Relaxed surfaces of ZrCo2B2 (I4/mmm)

Miller indices refer to the conventional cell with roughly a = 3.5 Å, c = 8.5 Å. A slab's termination, or an adsorbate's site, needn't be the most stable one. Unless it was free, the lattice is the bulk crystal's, which may come from another functional.

A (001) slab with H added as an adsorbate (B16Co16HZr8), relaxed in RPBE with the first 20 atoms held:
41
Lattice="6.9877 0 0 0 6.9877 0 0 0 22.6173" pbc="T T F"
B 1.747 1.747 6.635
B 5.241 1.747 6.635
B 1.747 5.241 6.635
B 5.241 5.241 6.635
Co 1.747 0 7.401
Co 5.241 0 7.401
Co 0 1.747 7.401
Co 3.494 1.747 7.401
Co 1.747 3.494 7.401
Co 5.241 3.494 7.401
Co 0 5.241 7.401
Co 3.494 5.241 7.401
B 0 0 8.546
B 3.494 0 8.546
B 0 3.494 8.546
B 3.494 3.494 8.546
Zr 1.747 1.747 9.555
Zr 5.241 1.747 9.555
Zr 1.747 5.241 9.555
Zr 5.241 5.241 9.555
B 0 3.497 10.498
B 3.494 3.497 10.502
B 0 6.984 10.498
B 3.494 6.985 10.502
Co 0 1.747 11.706
Co 3.494 1.747 11.67
Co 1.741 3.504 11.695
Co 5.247 3.504 11.695
Co 0 5.241 11.69
Co 3.494 5.241 11.715
Co 1.741 6.977 11.695
Co 5.247 6.977 11.695
B 1.77 1.747 12.767
B 5.218 1.747 12.767
B 1.714 5.241 12.866
B 5.274 5.241 12.866
Zr 3.494 3.516 13.665
Zr 3.494 6.966 13.665
Zr 0 0.093 13.767
Zr 0 3.401 13.767
H 0 1.747 15.069

A (001) slab with H added as an adsorbate (B16Co16HZr8), relaxed in RPBE with the first 20 atoms held:
41
Lattice="6.9877 0 0 0 6.9877 0 0 0 22.6173" pbc="T T F"
B 1.747 1.747 6.635
B 5.241 1.747 6.635
B 1.747 5.241 6.635
B 5.241 5.241 6.635
Co 1.747 0 7.401
Co 5.241 0 7.401
Co 0 1.747 7.401
Co 3.494 1.747 7.401
Co 1.747 3.494 7.401
Co 5.241 3.494 7.401
Co 0 5.241 7.401
Co 3.494 5.241 7.401
B 0 0 8.546
B 3.494 0 8.546
B 0 3.494 8.546
B 3.494 3.494 8.546
Zr 1.747 1.747 9.555
Zr 5.241 1.747 9.555
Zr 1.747 5.241 9.555
Zr 5.241 5.241 9.555
B 0.001 0.001 10.484
B 3.493 0.001 10.484
B 0.001 3.493 10.484
B 3.493 3.493 10.484
Co 5.241 0 11.698
Co 3.497 1.747 11.706
Co 6.985 1.747 11.706
Co 1.747 3.497 11.706
Co 5.241 3.493 11.698
Co 0 5.241 11.698
Co 3.493 5.241 11.698
Co 1.747 6.985 11.706
B 1.747 1.747 12.787
B 5.241 1.747 12.845
B 1.747 5.241 12.845
B 5.241 5.241 12.839
Zr 3.522 3.522 13.695
Zr 6.959 3.522 13.695
Zr 3.522 6.959 13.695
Zr 6.959 6.959 13.695
H 1.747 1.747 14.2

A (001) slab with H added as an adsorbate (B16Co16HZr8), relaxed in RPBE with the first 20 atoms held:
41
Lattice="6.9877 0 0 0 6.9877 0 0 0 22.6173" pbc="T T F"
Zr 0 0 6.403
Zr 3.494 0 6.403
Zr 0 3.494 6.403
Zr 3.494 3.494 6.403
B 1.747 1.747 7.261
B 5.241 1.747 7.261
B 1.747 5.241 7.261
B 5.241 5.241 7.261
Co 1.747 0 8.406
Co 5.241 0 8.406
Co 0 1.747 8.406
Co 3.494 1.747 8.406
Co 1.747 3.494 8.406
Co 5.241 3.494 8.406
Co 0 5.241 8.406
Co 3.494 5.241 8.406
B 0 0 9.555
B 3.494 0 9.555
B 0 3.494 9.555
B 3.494 3.494 9.555
Zr 1.747 1.747 10.496
Zr 5.241 1.747 10.519
Zr 1.747 5.241 10.519
Zr 5.241 5.241 10.499
B 0.006 0.006 11.648
B 3.488 0.006 11.648
B 0.006 3.488 11.648
B 3.488 3.488 11.648
Co 1.747 0.029 12.727
Co 0.029 1.747 12.727
Co 3.465 1.747 12.727
Co 1.747 3.465 12.727
Co 5.241 3.503 12.729
Co 3.503 5.241 12.729
Co 6.978 5.241 12.729
Co 5.241 6.978 12.729
B 5.241 1.747 13.431
B 1.747 5.241 13.431
B 5.241 5.241 13.521
B 1.747 1.747 13.772
H 1.747 1.747 14.986
